Relaxed structures from a DFT study of randomly placed Ge atoms on Si sites in MoSi2 (I4/mmm); 5.8 per 100 lattice sites, or 9% of the Si sites

They can include metastable forms, forms that only their symmetry keeps from distorting, and reference structures, such as a clean host or a free molecule. Many lattices were held, and may come from another functional. Learned potentials proposed many of the starting structures, and made any amorphous part.

A periodic cell (11 Ge, 63 Mo and 115 Si atoms), relaxed in PBEsol with the lattice free:
189
Lattice="-11.1976 4.7997 3.924 6.4001 9.6016 7.8492 1.5998 8.0016 -11.7742" pbc="T T T"
Si 1.606 8 -9.154
Si -4.82 11.221 -9.14
Si -1.584 11.222 -9.138
Si 1.602 11.203 -9.144
Mo 0.007 6.402 -7.861
Mo -3.202 9.603 -7.854
Mo 0.004 9.604 -7.859
Mo 3.196 9.602 -7.853
Mo 0.007 12.805 -7.845
Mo 3.201 12.802 -7.846
Si -1.582 7.987 -6.572
Si 1.585 8.026 -6.572
Si -7.999 11.203 -6.559
Si -4.84 11.201 -6.583
Si -1.56 11.201 -6.58
Si 1.604 11.205 -6.555
Si -3.196 6.4 -5.242
Si 0.007 6.407 -5.234
Si -6.408 9.599 -5.227
Ge -3.2 9.606 -5.236
Si 0 9.604 -5.219
Si 3.199 9.601 -5.216
Si -6.405 12.808 -5.221
Ge -3.198 12.803 -5.234
Si 0.006 12.806 -5.214
Si 3.204 12.806 -5.217
Si -6.398 16.01 -5.219
Si -3.199 16.005 -5.221
Si 0.003 16.004 -5.217
Si 3.198 16.006 -5.217
Si 6.403 16.001 -5.221
Mo -1.588 8.01 -3.958
Mo -8 11.203 -3.951
Mo -1.584 4.79 -3.933
Mo -4.822 7.997 -3.928
Mo 1.605 8.026 -3.924
Mo -4.823 11.212 -3.909
Mo -1.578 11.207 -3.904
Mo 1.605 11.208 -3.931
Mo 4.791 11.194 -3.917
Mo -4.808 14.417 -3.917
Mo -1.587 14.411 -3.918
Mo 1.601 14.404 -3.927
Mo 4.793 14.415 -3.92
Mo 1.585 17.589 -3.934
Si -9.632 9.596 -2.662
Si -6.365 9.603 -2.658
Si 0.005 3.197 -2.629
Ge -3.214 6.381 -2.626
Ge 0.021 6.388 -2.617
Si -3.226 9.627 -2.624
Si 0.025 9.625 -2.642
Si 3.206 9.605 -2.63
Si -6.381 12.828 -2.64
Si -3.2 12.804 -2.608
Si 0.002 12.806 -2.63
Si 3.203 12.807 -2.637
Si -6.419 15.984 -2.642
Si -3.178 15.982 -2.645
Si -0.003 15.998 -2.633
Si 3.2 16.005 -2.635
Si 6.405 16 -2.639
Si -4.823 4.773 -1.275
Si -1.594 4.764 -1.262
Si 1.622 4.779 -1.273
Ge -7.996 7.998 -1.311
Si -4.819 8.016 -1.271
Ge -1.602 8.035 -1.285
Si 1.621 8.024 -1.274
Ge -7.996 11.201 -1.308
Si -4.806 11.212 -1.282
Si -1.598 11.204 -1.288
Si 1.607 11.21 -1.314
Si 4.797 11.202 -1.3
Si -4.798 14.41 -1.288
Si -1.598 14.398 -1.293
Si 1.603 14.4 -1.302
Si 4.798 14.403 -1.306
Ge -4.798 17.603 -1.313
Si -1.605 17.601 -1.297
Si 1.579 17.583 -1.288
Si 4.818 17.586 -1.291
Si -1.597 20.806 -1.296
Mo -3.188 3.206 -0.005
Mo 0.005 3.196 0.007
Mo -6.391 6.388 0.011
Mo -3.208 6.389 0.036
Mo 0.013 6.391 0.04
Mo 3.201 6.401 0.006
Mo -9.602 9.585 0.008
Mo -6.381 9.603 0.027
Mo -3.213 9.615 0.018
Mo 0.002 9.603 0.005
Mo 3.216 9.593 -0.003
Mo -6.388 12.815 0.012
Mo -3.199 12.803 0.005
Mo -0.01 12.814 -0.009
Mo 3.213 12.813 -0.036
Mo -3.189 15.991 0.008
Mo -0.006 16 -0.005
Mo 3.2 16.003 -0.006
Mo -3.186 19.212 0.003
Mo -0.003 19.201 -0.008
Si -1.598 1.597 1.291
Si -8.004 4.803 1.292
Si -4.8 4.798 1.299
Si -1.593 4.807 1.304
Si 1.6 4.803 1.304
Si -7.994 7.996 1.313
Si -4.798 7.999 1.305
Si -1.604 7.994 1.322
Si 1.602 8.002 1.302
Si -7.998 11.203 1.316
Si -4.801 11.206 1.303
Si -1.601 11.204 1.296
Ge 1.586 11.188 1.302
Si 4.823 11.181 1.279
Si -4.798 14.402 1.297
Si -1.605 14.401 1.294
Si 1.578 14.418 1.276
Si 4.826 14.421 1.274
Si -4.798 17.602 1.308
Si -1.601 17.601 1.289
Si 1.581 17.584 1.28
Si -9.603 6.4 2.631
Si -6.395 6.398 2.629
Si -3.204 6.397 2.634
Si 0.006 6.403 2.637
Si 3.203 6.399 2.63
Si -6.394 9.602 2.637
Si -3.203 9.604 2.636
Si -0.022 9.583 2.649
Si 3.222 9.583 2.648
Si -6.397 12.801 2.632
Si -3.2 12.799 2.632
Si -0.023 12.818 2.644
Ge 3.221 12.816 2.622
Si 6.401 12.795 2.634
Si -3.197 16.001 2.625
Si -0.01 16.001 2.628
Si -3.189 19.202 2.617
Mo -11.195 4.8 3.923
Mo -8.003 4.806 3.923
Mo -4.801 4.798 3.904
Mo -7.998 7.998 3.929
Mo -4.798 7.998 3.93
Mo -1.6 8.001 3.931
Mo 1.6 8.003 3.925
Mo -4.797 11.202 3.929
Mo -1.603 11.201 3.926
Mo 4.813 11.186 3.935
Mo -4.796 14.396 3.922
Mo -1.606 14.402 3.927
Mo 1.576 14.394 3.917
Mo -4.798 17.598 3.919
Mo -1.601 17.6 3.898
Mo 1.59 11.189 3.957
Si -9.599 6.401 5.219
Si -6.417 6.421 5.207
Si -3.179 6.42 5.209
Si 0.004 6.403 5.223
Si 3.181 6.422 5.206
Si -6.396 9.602 5.22
Si -3.2 9.601 5.221
Si 0 9.601 5.225
Si 3.202 9.601 5.223
Si -6.393 12.797 5.219
Si -3.199 12.8 5.22
Si -0.006 12.795 5.22
Si 3.2 12.796 5.237
Si -3.22 15.981 5.205
Si 0.02 15.979 5.207
Si 1.598 11.197 6.54
Si -4.798 11.197 6.552
Si -1.602 11.2 6.555
Si 4.805 11.197 6.556
Si -4.796 14.393 6.559
Si -1.6 14.404 6.555
Mo -6.398 9.602 7.825
Mo -3.2 9.6 7.848
Mo 3.213 9.589 7.839
Mo -3.197 12.8 7.846
Mo -0.018 12.807 7.842
Mo -6.394 12.795 7.851
Mo -3.208 15.987 7.858
Si -4.775 11.219 9.128
Si -1.601 11.197 9.14
Si -4.796 14.399 9.146
Ge 1.598 11.198 9.155

A periodic cell (11 Ge, 63 Mo and 115 Si atoms), relaxed in PBEsol with the lattice free:
189
Lattice="-11.1984 4.8002 3.9235 6.3999 9.5999 7.8496 -1.6011 8.0011 -11.7751" pbc="T T T"
Si -1.598 8 -9.141
Si -7.98 11.221 -9.138
Si -1.596 11.197 -9.146
Mo -0.004 9.6 -7.874
Mo -6.409 9.59 -7.837
Mo -3.189 9.588 -7.841
Mo -3.192 12.806 -7.843
Mo -0.002 12.797 -7.848
Si -4.799 7.998 -6.551
Si -1.621 7.978 -6.564
Si -11.218 11.217 -6.565
Si -8.003 11.197 -6.58
Si -1.619 11.22 -6.567
Si -4.779 11.174 -6.545
Si -3.203 6.396 -5.217
Si -0.003 6.403 -5.217
Ge -9.602 9.595 -5.228
Si -6.401 9.597 -5.212
Si -3.194 9.594 -5.212
Ge -0.003 9.603 -5.236
Si -9.605 12.798 -5.217
Ge -6.399 12.805 -5.228
Si -3.201 12.801 -5.209
Si 0 12.798 -5.214
Si -9.607 16 -5.218
Ge -6.4 15.996 -5.236
Si -3.221 15.98 -5.2
Si 0.002 15.956 -5.186
Si 3.219 15.978 -5.204
Mo -1.598 4.802 -3.927
Mo -7.99 7.985 -3.914
Mo -4.798 7.996 -3.926
Mo -1.612 7.988 -3.917
Mo -11.212 11.21 -3.915
Mo -7.998 11.197 -3.906
Mo -4.789 11.188 -3.914
Mo -1.611 11.213 -3.916
Mo 1.61 11.214 -3.915
Mo -8.024 14.4 -3.905
Mo -4.782 14.396 -3.898
Mo -1.601 14.396 -3.917
Mo 1.606 14.397 -3.917
Mo -8.004 17.61 -3.914
Mo -1.589 17.587 -3.907
Mo 1.603 17.602 -3.897
Si 0.005 3.207 -2.634
Si -6.398 6.399 -2.632
Si -3.199 6.399 -2.634
Si -0.002 6.399 -2.634
Si -9.6 9.599 -2.609
Si -6.398 9.597 -2.632
Si -3.2 9.599 -2.63
Si -0.004 9.605 -2.618
Si -9.582 12.779 -2.642
Si -6.401 12.799 -2.606
Si -3.202 12.799 -2.623
Si -0.001 12.8 -2.628
Si 3.202 12.798 -2.625
Si -9.581 16.022 -2.641
Si -6.403 15.994 -2.611
Si -3.198 16.002 -2.622
Si 0.006 15.998 -2.621
Si 3.197 16 -2.623
Ge -3.2 19.202 -2.613
Si -0.021 19.176 -2.636
Si -4.798 4.799 -1.305
Si -1.599 4.798 -1.305
Si -11.2 8.001 -1.296
Si -7.998 8.002 -1.3
Si -4.802 8.001 -1.303
Si -1.6 8.002 -1.303
Si 1.595 8.008 -1.318
Si -7.994 11.194 -1.294
Si -4.801 11.197 -1.297
Si -1.602 11.204 -1.301
Si 1.599 11.203 -1.298
Si -8.008 14.399 -1.291
Si -4.799 14.402 -1.29
Si -1.599 14.401 -1.293
Si 1.602 14.396 -1.293
Si -7.997 17.604 -1.289
Si -4.818 17.58 -1.282
Si -1.585 17.576 -1.276
Si 1.602 17.599 -1.288
Si -4.82 20.817 -1.287
Mo -3.194 3.204 -0.023
Mo 0.002 3.203 0.001
Mo -9.602 6.4 -0.003
Mo -6.403 6.402 -0.007
Mo -3.2 6.394 -0.011
Mo -0.01 6.39 -0.015
Mo -9.599 9.599 0
Mo -6.398 9.598 -0.027
Mo -3.2 9.6 -0.003
Mo -0.012 9.613 -0.036
Mo 3.211 9.613 -0.012
Mo -9.592 12.791 0.004
Mo -6.398 12.801 0.003
Mo -3.202 12.809 -0.003
Mo -0.001 12.805 -0.002
Mo 3.204 12.806 -0.003
Mo -6.402 15.996 0.003
Mo -3.2 15.999 0.005
Mo 0.005 15.992 0.004
Mo 3.198 15.995 -0.001
Mo -6.397 19.198 0.003
Mo -3.204 19.198 0.001
Si -1.581 1.58 1.286
Si -8.004 4.803 1.291
Si -4.818 4.826 1.274
Si -1.578 4.818 1.276
Si 1.601 4.803 1.293
Si -8.021 7.981 1.275
Si -4.777 7.98 1.273
Si -1.619 7.98 1.273
Ge 1.617 7.984 1.296
Si -8.016 11.219 1.279
Si -4.779 11.222 1.279
Si -1.627 11.231 1.274
Si 1.622 11.226 1.275
Si -7.999 14.401 1.293
Si -4.802 14.402 1.297
Si -1.599 14.402 1.296
Si 1.603 14.398 1.294
Si 4.801 14.401 1.296
Si -4.817 17.579 1.287
Si -1.58 17.578 1.29
Ge -3.201 3.2 2.611
Si -9.604 6.399 2.628
Si -6.402 6.407 2.622
Si -3.202 6.395 2.621
Si -0.015 6.385 2.645
Si 3.22 6.382 2.648
Si -9.597 9.603 2.627
Ge -6.394 9.597 2.604
Si -3.202 9.6 2.626
Ge -0.019 9.625 2.606
Si 3.221 9.624 2.625
Si -6.399 12.8 2.63
Si -3.203 12.813 2.633
Si 0.001 12.806 2.627
Si 3.205 12.808 2.629
Si -6.402 15.999 2.632
Si -3.201 16.001 2.634
Si 0.004 15.996 2.635
Si -6.397 19.201 2.633
Mo -8.005 4.796 3.919
Mo -4.808 4.814 3.909
Mo -8.014 7.991 3.928
Mo -4.79 7.987 3.905
Mo -1.617 7.982 3.919
Mo 1.611 7.966 3.941
Mo -7.997 11.198 3.916
Mo -4.79 11.212 3.931
Mo -1.622 11.231 3.921
Mo 1.612 11.235 3.912
Mo 4.814 11.214 3.917
Mo -4.801 14.403 3.922
Mo -1.601 14.404 3.923
Mo 1.601 14.404 3.921
Mo -4.81 17.59 3.935
Si -9.6 6.402 5.219
Si -6.442 6.4 5.191
Si -3.162 6.397 5.193
Si 0.002 6.399 5.225
Si 3.203 6.399 5.226
Si -6.415 9.618 5.219
Si -3.179 9.62 5.202
Ge 3.198 9.6 5.239
Si -6.397 12.801 5.215
Si -3.209 12.813 5.218
Si -0.002 12.808 5.212
Si 3.205 12.806 5.213
Si -6.394 16.007 5.217
Si -3.201 16.001 5.219
Ge 0.006 9.6 5.251
Si -4.796 11.202 6.553
Si -1.623 11.23 6.551
Si 1.604 11.246 6.58
Si 4.818 11.226 6.565
Si -4.803 14.402 6.552
Si -1.603 14.405 6.552
Mo -3.199 9.599 7.85
Mo 6.396 9.6 7.847
Mo -6.386 12.791 7.841
Mo -3.213 12.818 7.842
Mo 0.009 12.816 7.84
Si -4.793 11.198 9.141
Si -4.807 14.406 9.139

A periodic cell (11 Ge, 63 Mo and 115 Si atoms), relaxed in PBEsol with the lattice free:
189
Lattice="-4.8008 -4.8017 11.7769 -9.5943 9.5977 0.0007 -6.401 -9.603 -7.851" pbc="T T T"
Si -11.2 -4.803 -6.555
Si -14.386 -1.6 -6.556
Si -8.007 -8.007 -6.549
Si -9.606 -6.408 -5.218
Si -6.407 -6.402 -5.213
Si -12.795 -3.202 -5.221
Si -9.599 -3.203 -5.216
Si -16.003 -0.015 -5.219
Si -12.793 -0.008 -5.218
Mo -8.006 -8.002 -3.927
Mo -14.394 -4.805 -3.925
Mo -11.198 -4.806 -3.929
Mo -8.015 -4.814 -3.913
Mo -4.803 -4.802 -3.902
Mo -14.391 -1.603 -3.944
Mo -11.196 -1.605 -3.922
Mo -8.013 -1.59 -3.912
Mo -14.413 1.576 -3.913
Mo -11.178 1.584 -3.915
Si -9.602 -9.604 -2.635
Si -12.8 -6.404 -2.633
Si -9.601 -6.402 -2.632
Si -6.405 -6.402 -2.628
Si -16.014 -3.226 -2.639
Si -12.773 -3.224 -2.644
Si -9.599 -3.202 -2.628
Si -6.408 -3.204 -2.609
Si -3.221 -3.178 -2.64
Si -16.021 0.013 -2.642
Si -12.771 0.015 -2.639
Si -9.595 -0.005 -2.623
Si -6.399 -0.001 -2.629
Si -12.816 3.174 -2.619
Si -9.57 3.178 -2.638
Si -11.201 -8.005 -1.321
Si -8.008 -7.999 -1.3
Si -14.395 -4.804 -1.298
Si -11.196 -4.806 -1.294
Si -8.004 -4.802 -1.294
Si -4.798 -4.802 -1.293
Si -17.6 -1.609 -1.305
Ge -14.392 -1.605 -1.311
Si -11.196 -1.605 -1.29
Si -8.003 -1.601 -1.291
Si -4.825 -1.615 -1.277
Si -1.584 -1.626 -1.277
Si -14.398 1.591 -1.294
Si -11.19 1.6 -1.29
Si -7.992 1.592 -1.29
Si -4.823 1.616 -1.279
Ge -11.193 4.796 -1.321
Si -7.991 4.799 -1.29
Mo -9.594 -9.614 -0.038
Mo -12.814 -6.391 -0.016
Mo -9.591 -6.391 -0.012
Mo -6.401 -6.398 -0.001
Mo -16 -3.22 0.005
Mo -12.785 -3.215 0.008
Mo -9.599 -3.203 0.002
Mo -6.408 -3.199 0.005
Mo -3.223 -3.178 0.005
Mo -16.007 0.005 0.002
Mo -12.783 0.003 0.012
Mo -9.592 -0.008 0.003
Mo -6.401 -0.002 0.004
Mo -3.203 0.001 0.027
Mo -0.015 -0.012 0.006
Mo -12.815 3.175 -0.019
Mo -9.569 3.175 0.006
Mo -6.397 3.199 0.005
Mo -3.207 3.195 0
Mo -9.564 6.42 0.003
Si -11.24 -11.2 1.26
Si -14.4 -8.006 1.291
Ge -11.22 -7.984 1.291
Si -7.984 -7.977 1.279
Si -17.572 -4.826 1.284
Si -14.398 -4.802 1.29
Si -11.198 -4.803 1.293
Si -7.999 -4.798 1.293
Si -4.82 -4.78 1.282
Si -17.555 -1.613 1.26
Si -14.389 -1.607 1.313
Si -11.196 -1.605 1.296
Si -8.001 -1.603 1.298
Si -4.803 -1.594 1.301
Si -1.605 -1.6 1.301
Si -14.416 1.574 1.281
Si -11.171 1.577 1.285
Si -7.992 1.593 1.299
Si -4.801 1.594 1.3
Ge -11.172 4.817 1.319
Si -7.992 4.798 1.298
Si -12.824 -9.62 2.643
Ge -9.584 -9.622 2.617
Si -15.994 -6.41 2.633
Si -12.822 -6.382 2.64
Si -9.583 -6.383 2.639
Si -6.395 -6.396 2.633
Ge -19.197 -3.208 2.61
Si -15.994 -3.21 2.629
Si -12.793 -3.205 2.629
Si -9.6 -3.202 2.631
Si -6.402 -3.195 2.635
Si -3.224 -3.18 2.649
Si -15.998 -0.007 2.614
Si -12.791 -0.003 2.634
Si -9.594 -0.008 2.636
Si -6.401 -0.002 2.634
Si -3.203 -0.001 2.634
Ge -12.81 3.179 2.627
Si -6.397 3.198 2.632
Si -9.565 6.426 2.646
Si -9.572 3.173 2.65
Mo -11.224 -11.203 3.948
Mo -17.591 -8.008 3.927
Mo -14.401 -8.006 3.926
Mo -11.218 -7.99 3.93
Mo -8.003 -7.977 3.923
Mo -17.582 -4.819 3.937
Mo -14.398 -4.806 3.925
Mo -11.2 -4.803 3.924
Mo -7.997 -4.794 3.924
Mo -4.812 -4.789 3.935
Mo -17.579 -1.624 3.912
Mo -14.38 -1.62 3.917
Mo -11.195 -1.606 3.926
Mo -8 -1.603 3.926
Mo -4.806 -1.597 3.927
Mo -1.6 -1.602 3.925
Mo -14.393 1.596 3.926
Mo -11.181 1.584 3.94
Mo -7.993 1.594 3.929
Mo -4.803 1.6 3.924
Mo -11.184 4.804 3.959
Si -12.824 -9.623 5.214
Si -9.603 -9.599 5.214
Si -15.997 -6.407 5.225
Si -12.82 -6.385 5.212
Si -9.587 -6.38 5.207
Si -6.398 -6.402 5.22
Si -19.222 -3.235 5.227
Si -15.972 -3.225 5.21
Si -12.792 -3.206 5.219
Si -9.601 -3.2 5.219
Si -6.399 -3.197 5.221
Si -3.2 -3.202 5.223
Ge -15.976 0.011 5.227
Si -12.793 -0.006 5.22
Si -9.597 -0.006 5.223
Si -6.403 -0.004 5.22
Si -12.787 3.201 5.242
Si -9.595 3.198 5.226
Ge -11.211 -7.999 6.547
Si -8 -4.799 6.539
Si -4.797 -1.601 6.545
Si -8.021 -7.985 6.571
Si -14.396 -4.806 6.564
Si -11.201 -4.804 6.557
Si -4.801 -4.798 6.552
Ge -17.607 -1.627 6.556
Si -14.374 -1.622 6.571
Si -11.196 -1.604 6.556
Si -8.004 -1.603 6.554
Si -14.372 1.615 6.569
Si -11.191 1.593 6.559
Si -8 1.597 6.554
Si -11.195 4.798 6.558
Mo -6.391 -6.412 7.84
Mo -9.612 -3.192 7.842
Mo -6.394 -3.195 7.84
Mo -3.203 -3.203 7.826
Mo -6.416 -0.011 7.837
Mo -9.607 -6.395 7.853
Mo -12.792 -3.209 7.852
Mo -15.98 0.005 7.86
Mo -12.791 -0.004 7.853
Mo -9.599 -0.003 7.853
Mo -12.787 3.201 7.855
Mo -9.593 3.193 7.851
Si -4.823 -4.822 9.13
Si -11.199 -1.6 9.146
Si -8.007 -1.607 9.142
Si -14.368 1.613 9.137
Si -11.192 1.596 9.148
Ge -8.001 -4.8 9.166
Si -6.385 -3.187 10.5
Si -9.599 -0.003 10.483
Si -12.787 3.203 10.487
